Relaxed structures: Fm-3m CaSe(100) on P-3m1 Ag2BaS2(10-11)

4 cells of CaSe(100) on 2 of Ag2BaS2(10-11), with [011] along [1-210]; the film is strained by +4.0% and −2.9% in the plane and −0.1% along its normal. The learned potential PET-MAD placed the film on the substrate, for up to three pairs of terminations. DFT then relaxed up to 6 Å on each side of the interface, with the rest of the substrate held and the rest of the film rigid, and the same atoms of each slab alone.

The interface (28 Ag, 14 Ba, 28 Ca, 28 S and 28 Se atoms), relaxed in r2SCAN+rVV10:
126
Lattice="4.3526 0 0 0 16.2592 0 0 0 56" pbc="T T F"
S 2.175 3.649 7.343
S 4.352 11.779 7.343
Ag 4.352 2.37 7.53
Ag 2.175 10.499 7.53
Ba 4.351 5.799 7.605
Ba 2.175 13.929 7.605
S 2.174 7.981 7.971
S 4.35 16.11 7.971
Ag 2.175 1.087 8.855
Ag 4.351 9.217 8.855
Ag 2.176 3.968 9.944
Ag 0 12.098 9.944
S 4.352 5.306 10.726
S 2.175 13.436 10.726
Ba 2.174 7.499 11.053
Ba 4.35 15.628 11.053
S 2.175 1.629 11.357
S 4.352 9.759 11.357
Ag 0 2.958 12.024
Ag 2.176 11.088 12.024
Ag 0 5.7 13.425
Ag 2.176 13.83 13.425
S 2.176 7.052 14.136
S 0 15.182 14.136
Ba 2.176 1.138 14.394
Ba 0 9.268 14.394
S 0 3.354 14.653
S 2.176 11.484 14.653
Ag 2.176 4.706 15.364
Ag 0 12.835 15.364
Ag 2.176 7.448 16.765
Ag 0 15.578 16.765
S 2.176 0.67 17.476
S 0 8.8 17.476
Ba 0 2.886 17.734
Ba 2.176 11.016 17.734
S 2.176 5.102 17.993
S 0 13.232 17.993
Ag 0 6.454 18.703
Ag 2.176 14.583 18.703
Ag 2.176 1.067 20.105
Ag 0 9.196 20.105
S 0 2.418 20.815
S 2.176 10.548 20.815
Ba 2.176 4.634 21.074
Ba 0 12.764 21.074
S 0 6.85 21.332
S 2.176 14.979 21.332
Ag 0 0.072 22.043
Ag 2.176 8.201 22.043
Ag 0 2.814 23.444
Ag 2.176 10.944 23.444
S 2.116 4.165 24.119
S 0.06 12.294 24.117
Ba 4.267 6.383 24.48
Ba 2.264 14.515 24.482
S 0.145 0.469 24.66
S 2.034 8.597 24.66
Ag 2.352 1.767 25.362
Ag 4.181 9.888 25.36
Ag 2.403 4.442 26.595
Ag 4.103 12.551 26.589
S 3.948 6.035 27.719
S 2.6 14.171 27.727
Ba 0.427 0.08 27.773
Ba 1.764 8.206 27.773
S 2.608 2.237 28.002
S 3.933 10.362 28.006
Ag 0.423 3.675 28.429
Ag 1.755 11.815 28.418
Ca 3.369 6.043 30.85
Ca 3.173 14.172 30.845
Ca 3.135 2.041 30.943
Se 1.225 8.104 30.923
Ca 3.405 10.172 30.942
Se 0.964 16.235 30.923
Se 1.076 4.06 31.017
Se 1.114 12.188 31.016
Se 3.286 6.076 33.85
Se 3.256 14.205 33.849
Se 3.237 2.002 33.877
Ca 1.079 4.045 33.909
Ca 1.13 8.097 33.874
Se 3.305 10.132 33.877
Ca 1.111 12.175 33.907
Ca 1.059 16.225 33.874
Ca 3.271 2.007 36.822
Se 1.095 4.04 36.822
Ca 3.271 6.072 36.822
Se 1.095 8.104 36.822
Ca 3.271 10.137 36.822
Se 1.095 12.169 36.822
Ca 3.271 14.202 36.822
Se 1.095 16.234 36.822
Se 3.271 2.007 39.78
Ca 1.095 4.04 39.78
Se 3.271 6.072 39.78
Ca 1.095 8.104 39.78
Se 3.271 10.137 39.78
Ca 1.095 12.169 39.78
Se 3.271 14.202 39.78
Ca 1.095 16.234 39.78
Ca 3.271 2.007 42.737
Se 1.095 4.04 42.737
Ca 3.271 6.072 42.737
Se 1.095 8.104 42.737
Ca 3.271 10.137 42.737
Se 1.095 12.169 42.737
Ca 3.271 14.202 42.737
Se 1.095 16.234 42.737
Se 3.269 2.007 45.665
Ca 1.096 4.04 45.709
Se 3.269 6.072 45.665
Ca 1.096 8.104 45.709
Se 3.269 10.136 45.665
Ca 1.096 12.169 45.709
Se 3.269 14.201 45.665
Ca 1.096 16.234 45.709
Ca 3.271 2.006 48.553
Ca 3.271 6.071 48.553
Ca 3.271 10.136 48.553
Ca 3.271 14.201 48.553
Se 1.094 4.039 48.666
Se 1.094 8.103 48.666
Se 1.094 12.168 48.666
Se 1.094 16.233 48.666

The strained slab of Fm-3m CaSe(100) alone (28 Ca and 28 Se atoms), relaxed in r2SCAN+rVV10:
56
Lattice="4.3526 0 0 0 16.2592 0 0 0 32" pbc="T T F"
Se 1.094 4.04 7.115
Se 1.093 8.105 7.114
Se 1.093 12.171 7.115
Se 1.093 16.234 7.115
Ca 3.268 2.009 7.228
Ca 3.272 6.072 7.229
Ca 3.273 10.139 7.229
Ca 3.268 14.202 7.228
Se 3.27 2.009 10.114
Ca 1.094 4.04 10.07
Se 3.27 6.073 10.114
Ca 1.095 8.106 10.07
Se 3.27 10.139 10.115
Ca 1.094 12.17 10.07
Se 3.27 14.203 10.112
Ca 1.093 16.236 10.07
Ca 3.272 2.01 13.042
Se 1.095 4.043 13.042
Ca 3.272 6.075 13.042
Se 1.095 8.107 13.042
Ca 3.272 10.14 13.042
Se 1.095 12.172 13.042
Ca 3.272 14.205 13.042
Se 1.095 16.237 13.042
Se 3.272 2.01 16
Ca 1.095 4.043 16
Se 3.272 6.075 16
Ca 1.095 8.107 16
Se 3.272 10.14 16
Ca 1.095 12.172 16
Se 3.272 14.205 16
Ca 1.095 16.237 16
Ca 3.272 2.01 18.957
Se 1.095 4.043 18.957
Ca 3.272 6.075 18.957
Se 1.095 8.107 18.957
Ca 3.272 10.14 18.957
Se 1.095 12.172 18.957
Ca 3.272 14.205 18.957
Se 1.095 16.237 18.957
Se 3.27 2.01 21.885
Ca 1.096 4.043 21.929
Se 3.27 6.075 21.885
Ca 1.096 8.107 21.929
Se 3.27 10.139 21.885
Ca 1.096 12.172 21.929
Se 3.27 14.204 21.885
Ca 1.096 16.237 21.929
Ca 3.272 2.009 24.773
Ca 3.272 6.074 24.773
Ca 3.272 10.139 24.773
Ca 3.272 14.204 24.773
Se 1.095 4.042 24.886
Se 1.095 8.106 24.886
Se 1.095 12.171 24.886
Se 1.095 16.236 24.886
